Relaxed surfaces of Fe3Pd13 (Amm2)

Miller indices refer to the conventional cell with roughly a = 7.7 Å, b = 7.8 Å, c = 8.0 Å. A slab's termination, or an adsorbate's site, needn't be the most stable one. Unless it was free, the lattice is the bulk crystal's, which may come from another functional.

A (111) slab (9 Fe and 39 Pd atoms, net moment 43.6 μB), relaxed in r2SCAN with the first 16 atoms held:
48
Lattice="5.5036 0 0 0.1923 9.4594 0 0 0 25.6864" pbc="T T F"
Pd 2.679 0.111 11.615
Pd 4.326 2.364 11.697
Fe 1.567 2.514 11.706
Pd 0.22 4.785 11.692
Pd 2.943 4.783 11.695
Pd 1.584 7.216 11.674
Pd 4.374 7.215 11.735
Fe 5.686 9.454 11.777
Fe 1.567 5.507 13.846
Pd 1.391 0.817 13.861
Pd 4.182 0.76 13.881
Pd 0.13 3.204 13.905
Pd 2.851 3.201 13.909
Pd 2.943 7.914 13.932
Pd 4.326 5.564 13.984
Pd 0.284 7.814 14.072
Pd 1.589 0.907 7.205
Pd 4.368 0.985 7.227
Pd 2.846 3.357 7.152
Pd 4.627 5.504 7.16
Pd 3.147 7.935 7.193
Pd 0.414 7.983 7.204
Fe 0.219 3.157 7.421
Fe 1.74 5.724 7.398
Fe 1.767 8.713 9.319
Pd 2.952 1.645 9.449
Pd 1.594 4.009 9.421
Pd 4.375 3.959 9.395
Pd 0.321 6.411 9.432
Pd 3.066 6.4 9.434
Pd 4.508 8.761 9.504
Pd 0.286 1.537 9.598
Pd 1.384 4.039 16.124
Pd 2.675 6.39 16.093
Pd 2.744 1.578 16.153
Pd 5.521 1.585 16.154
Pd 4.159 4.024 16.197
Pd 4.337 8.627 16.185
Fe 1.562 8.77 16.22
Fe 5.472 6.258 16.311
Fe 1.351 2.367 18.185
Pd 1.36 7.124 18.329
Pd 2.644 0.045 18.384
Pd 5.451 0.063 18.409
Pd 4.086 2.384 18.42
Pd 2.712 4.699 18.417
Pd 4.142 7.068 18.391
Pd 5.517 4.689 18.46

A (111) slab (9 Fe and 39 Pd atoms, net moment 43.3 μB), relaxed in r2SCAN with the first 16 atoms held:
48
Lattice="5.5036 0 0 0.1923 9.4594 0 0 0 25.636" pbc="T T F"
Pd 1.391 0.817 11.631
Fe 1.567 5.507 11.615
Pd 4.182 0.76 11.651
Pd 0.13 3.204 11.674
Pd 2.851 3.201 11.678
Pd 2.943 7.914 11.702
Pd 4.326 5.564 11.754
Pd 0.284 7.814 11.841
Pd 2.75 1.585 13.939
Pd 5.531 1.587 13.936
Pd 1.391 4.017 13.918
Pd 2.679 6.372 13.859
Pd 4.326 8.625 13.941
Pd 4.182 4.017 13.979
Fe 5.494 6.256 14.021
Fe 1.567 8.775 13.95
Pd 2.92 1.648 7.204
Pd 1.573 3.999 7.232
Pd 4.332 4.008 7.214
Pd 0.24 6.422 7.226
Pd 2.97 6.456 7.245
Pd 0.243 1.582 7.303
Pd 4.452 8.77 7.251
Fe 1.611 8.741 7.378
Fe 0.001 0.002 9.447
Pd 2.695 0.132 9.403
Fe 1.565 2.538 9.416
Pd 4.335 2.368 9.457
Pd 0.202 4.792 9.493
Pd 2.935 4.788 9.485
Pd 1.567 7.201 9.484
Pd 4.359 7.232 9.503
Pd 5.436 0.006 16.15
Fe 1.386 2.275 16.126
Pd 4.183 7.015 16.129
Pd 1.396 7.092 16.082
Pd 4.109 2.353 16.224
Pd 2.763 4.707 16.205
Pd 2.854 9.448 16.151
Pd 5.591 4.611 16.278
Fe 1.421 5.594 18.231
Fe 5.298 3.033 18.341
Pd 1.188 0.833 18.383
Pd 2.419 3.207 18.405
Pd 2.782 7.778 18.402
Pd 5.543 7.807 18.395
Pd 3.958 0.845 18.467
Pd 4.228 5.386 18.466

A (011) slab (6 Fe and 26 Pd atoms, net moment 29.2 μB), relaxed in r2SCAN with the first 16 atoms held:
32
Lattice="5.5036 0 0 0 7.696 0 0 0 23.9019" pbc="T T F"
Pd 2.679 0 9.795
Pd 0.13 3.848 9.86
Pd 2.851 3.848 9.865
Fe 5.494 0 9.994
Pd 1.391 1.881 11.212
Pd 1.391 5.815 11.212
Pd 4.182 1.846 11.262
Pd 4.182 5.85 11.262
Pd 2.751 0 12.644
Pd 0.028 3.848 12.64
Pd 2.75 3.848 12.644
Pd 0.091 0 12.815
Fe 1.375 2.008 13.972
Fe 1.375 5.688 13.972
Pd 4.134 1.881 14.052
Pd 4.134 5.815 14.052
Pd 3.01 0 7.15
Pd 0.226 3.848 7.203
Pd 2.919 3.848 7.191
Pd 0.385 0 7.447
Pd 4.321 1.882 8.532
Fe 1.586 2.025 8.485
Fe 1.586 5.671 8.485
Pd 4.321 5.814 8.532
Pd 2.521 0 15.258
Pd 2.647 3.848 15.392
Pd 5.403 3.848 15.413
Fe 5.288 0 15.484
Pd 1.163 1.817 16.578
Pd 1.163 5.879 16.578
Pd 3.964 1.774 16.719
Pd 3.964 5.922 16.719

A (100) slab (6 Fe and 26 Pd atoms, net moment 28.4 μB), relaxed in r2SCAN with the first 16 atoms held:
32
Lattice="5.5036 0 0 -0.1923 5.5002 0 0 0 27.832" pbc="T T F"
Pd 2.825 0.19 10.988
Pd 5.22 2.671 10.988
Pd 2.561 2.842 10.988
Fe -0.183 5.491 10.988
Pd 1.13 4.224 12.834
Pd 1.177 1.433 12.869
Pd 3.92 4.274 12.869
Fe 3.936 1.513 12.996
Pd 2.652 0.121 14.836
Pd 5.374 0.126 14.836
Pd 2.561 2.842 14.836
Pd 5.283 2.845 14.836
Fe 3.936 1.513 16.676
Pd 1.177 1.433 16.803
Pd 1.13 4.224 16.838
Pd 3.92 4.274 16.803
Pd 2.667 0.12 7.206
Pd 5.39 0.11 7.161
Pd 2.565 2.838 7.203
Pd 5.285 2.83 7.206
Fe 3.94 1.51 8.952
Pd 1.174 1.422 9.119
Pd 1.138 4.216 9.137
Pd 3.932 4.277 9.119
Pd 2.75 0.127 18.679
Pd 5.28 2.748 18.679
Pd 2.586 2.818 18.726
Fe 5.498 0.005 18.758
Fe 4.089 1.366 20.368
Pd 1.159 1.409 20.595
Pd 1.141 4.213 20.578
Pd 3.944 4.293 20.595

A (001) slab (9 Fe and 39 Pd atoms, net moment 43.5 μB), relaxed in r2SCAN with the first 16 atoms held:
48
Lattice="7.6461 0 0 0 7.696 0 0 0 24.2787" pbc="T T F"
Pd 0 0 11.148
Pd 1.974 1.881 11.131
Pd 5.672 1.881 11.131
Pd 0 3.848 11.148
Pd 3.823 3.848 11.099
Pd 1.974 5.815 11.131
Pd 5.672 5.815 11.131
Fe 3.823 0 11.293
Pd 3.823 1.846 13.117
Fe 0 2.008 13.06
Pd 1.894 3.848 13.104
Pd 5.752 3.848 13.104
Fe 0 5.688 13.06
Pd 3.823 5.85 13.117
Pd 1.724 0 13.18
Pd 5.922 0 13.18
Pd 3.823 0 7.145
Pd 1.845 1.833 7.201
Pd 5.801 1.833 7.201
Pd 0 3.848 7.223
Pd 3.823 3.848 7.171
Pd 1.845 5.863 7.201
Pd 5.801 5.863 7.201
Fe 0 0 7.485
Fe 3.823 2.006 9.017
Fe 3.823 5.69 9.017
Pd 1.947 3.848 9.144
Pd 5.699 3.848 9.144
Pd 2.133 0 9.228
Pd 5.513 0 9.228
Pd 0 1.859 9.177
Pd 0 5.837 9.177
Pd 3.823 0 15.102
Pd 1.82 1.881 15.096
Pd 5.826 1.881 15.096
Pd 0 3.848 15.101
Pd 3.823 3.848 15.055
Pd 1.82 5.815 15.096
Pd 5.826 5.815 15.096
Fe 0 0 15.389
Fe 3.823 1.955 16.807
Fe 3.823 5.74 16.807
Pd 0 1.857 17.122
Pd 2.047 3.848 17.067
Pd 5.599 3.848 17.067
Pd 0 5.839 17.122
Pd 2.114 0 17.158
Pd 5.532 0 17.158
